Relaxed point defects in Sc4Mg3Si2 (P2/m)

Each is one defect in a periodic cell, named by the atoms that it adds and removes. Nearby atoms may have rearranged, and its site needn't be the most stable one. Unless it was free, the lattice is the bulk crystal's, which may come from another functional.

One interstitial N atom (Mg18NSc24Si12, net moment 2 μB), relaxed in r2SCAN with the lattice free:
55
Lattice="-6.9043 -7.8631 0.0096 2.3819 -7.8625 -7.0677 2.1382 0.0007 14.1252" pbc="T T T"
Si -3.757 -13.786 -6.229
Sc 1.033 -7.865 -5.963
Sc -2.275 -11.862 -5.101
Mg -0.383 -9.876 -3.608
Mg -0.361 -5.87 -3.608
Mg -4.189 -13.813 -3.472
Sc -2.254 -7.855 -1.975
Sc -2.28 -11.836 -1.932
Sc 1.136 -7.872 -1.258
Sc 1.138 -3.935 -1.278
Si -0.822 -9.835 -0.863
Si -0.801 -5.904 -0.856
Mg -3.448 -13.787 0.028
Mg -3.467 -9.804 -0.035
Mg -3.467 -5.919 -0.019
Si 0.79 -9.824 0.84
Si 0.812 -5.893 0.847
Si 0.779 -1.948 0.826
Sc -1.146 -7.856 1.242
Sc -1.148 -11.793 1.262
Sc -1.132 -3.946 1.259
Sc -4.635 -11.755 1.925
Sc -4.663 -7.864 1.934
Sc 2.243 -7.873 1.959
Mg -2.771 -13.768 3.452
Mg -2.726 -9.778 3.465
Mg -2.724 -5.942 3.481
Mg 0.35 -9.858 3.592
Mg 0.372 -5.852 3.592
Mg 0.331 -1.924 3.571
Sc -4.634 -7.865 5.128
Sc 2.265 -3.866 5.085
Sc 2.155 -7.872 5.231
Sc -1.255 -11.804 5.783
Sc -1.261 -3.92 5.792
Sc -1.044 -7.864 5.947
Si -3.192 -13.721 6.172
Si -3.158 -9.806 6.223
Si -3.172 -5.918 6.226
Mg 1.066 -5.763 7.041
Mg 1.062 -9.965 7.068
N 1.064 -7.864 7.055
Mg 1.074 -1.946 7.071
Si -1.584 -9.87 7.947
Si -1.593 -5.865 7.938
Sc -3.522 -11.787 8.336
Sc -3.495 -7.869 8.335
Sc -0.028 -7.856 8.878
Sc -0.123 -3.908 9.013
Mg 1.773 -1.951 10.524
Mg -2.005 -9.823 10.667
Mg -2.027 -5.914 10.653
Sc -0.131 -3.957 12.163
Sc -3.664 -7.859 12.852
Si 1.339 -2 13.239
